Relaxed structures from a DFT study of the aqueous cleavage of the Si-O bond of Si(CH3)2(CH2OC(O)(C(CH3)(=CH2)))-OCH3 by OH⁻; 3 further explicit waters

They can include metastable forms and fragments. Learned potentials proposed many of the starting structures.

The reactants' complex (8 C, 23 H, 7 O and 1 Si atoms, charge -1, singlet), relaxed in B3LYP-D4 in a continuum of water:
39
pbc="F F F"
C -2.927 0.975 -1.716
C -3.088 1.167 -0.396
C -4.426 1.346 0.266
C -1.908 1.209 0.515
O -2.006 1.386 1.725
O -0.737 1.035 -0.093
C 0.473 1.061 0.701
Si 1.946 0.76 -0.434
C 3.516 0.996 0.532
C 1.859 1.842 -1.941
O 1.789 -0.854 -0.875
C 2.611 -1.484 -1.862
O -0.773 -2.171 -0.885
O -1.417 -0.875 3.505
O 1.74 -2.487 1.51
O -0.883 -2.699 1.708
H -1.94 0.847 -2.164
H -3.794 0.943 -2.381
H -4.598 0.566 1.025
H -5.233 1.299 -0.478
H -4.482 2.316 0.786
H 0.411 0.296 1.491
H 0.56 2.042 1.197
H 4.393 0.725 -0.079
H 3.627 2.049 0.837
H 3.523 0.37 1.439
H 0.933 1.66 -2.509
H 1.878 2.903 -1.643
H 2.717 1.662 -2.61
H 2.33 -2.545 -1.916
H 2.458 -1.022 -2.851
H 3.677 -1.41 -1.592
H 0.069 -1.678 -0.934
H -1.569 -0.076 2.971
H -1.232 -1.602 2.82
H 1.817 -1.954 0.696
H 0.743 -2.61 1.618
H -1.199 -3.588 1.924
H -0.859 -2.4 0.093

The products' complex (8 C, 23 H, 7 O and 1 Si atoms, charge -1, singlet), relaxed in B3LYP-D4 in a continuum of water:
39
pbc="F F F"
C -3.525 0.513 0.854
C -2.636 1.52 0.907
C -2.911 2.901 0.383
C -1.272 1.309 1.483
O -0.422 2.195 1.5
O -1.069 0.092 1.966
C 0.258 -0.323 2.404
Si 1.037 -1.454 1.073
C 2.768 -1.841 1.677
C 0.008 -3.02 1.018
O 2.467 -1.539 -2.373
C 2.255 -0.599 -3.414
O 1.028 -0.69 -0.356
O -0.221 2.137 -2.509
O -1.189 -0.377 -1.712
O 1.681 1.848 -0.448
H -3.291 -0.483 1.234
H -4.516 0.672 0.42
H -2.789 3.657 1.177
H -2.203 3.163 -0.419
H -3.933 2.968 -0.014
H 0.869 0.566 2.617
H 0.098 -0.865 3.348
H 2.75 -2.311 2.676
H 3.273 -2.537 0.986
H 3.379 -0.926 1.741
H 0.415 -3.727 0.275
H -0.006 -3.527 1.997
H -1.034 -2.798 0.734
H 2.838 -0.91 -4.295
H 2.583 0.416 -3.125
H 1.191 -0.544 -3.709
H 1.925 -1.248 -1.578
H -0.659 1.276 -2.319
H 0.498 2.156 -1.837
H -0.36 -0.526 -1.149
H -1.896 -0.201 -1.074
H 1.482 0.859 -0.412
H 1.129 2.197 0.273

An intermediate (8 C, 23 H, 7 O and 1 Si atoms, charge -1, singlet), relaxed in B3LYP-D4 in a continuum of water:
39
pbc="F F F"
C -0.562 2.839 -2.799
C -1.185 1.746 -2.33
C -2.673 1.541 -2.406
C -0.35 0.681 -1.692
O 0.879 0.698 -1.654
O -1.077 -0.294 -1.179
C -0.426 -1.338 -0.41
Si 0.231 -0.888 1.356
C 1.976 -0.205 1.59
C -0.754 -1.389 2.902
O -0.489 0.799 1.293
C -1.878 1.015 1.371
O 0.914 -2.669 1.235
O 0.641 3.098 0.698
O 2.821 -3.27 -0.429
O 2.994 -1.106 -2.143
H -1.128 3.649 -3.266
H 0.522 2.952 -2.722
H -3.111 1.44 -1.401
H -3.152 2.39 -2.914
H -2.919 0.619 -2.957
H -1.191 -2.121 -0.328
H 0.401 -1.744 -1.009
H 2.445 -0.686 2.466
H 2.014 0.884 1.735
H 2.604 -0.457 0.72
H -1.091 -0.528 3.5
H -1.651 -1.965 2.615
H -0.155 -2.043 3.557
H -2.206 1.202 2.412
H -2.461 0.156 0.993
H -2.161 1.894 0.765
H 1.181 -2.998 2.104
H 1.006 3.43 1.53
H 0.256 2.199 0.931
H 2.519 -4.061 -0.898
H 2.072 -3.043 0.221
H 2.921 -1.881 -1.537
H 2.223 -0.546 -1.921
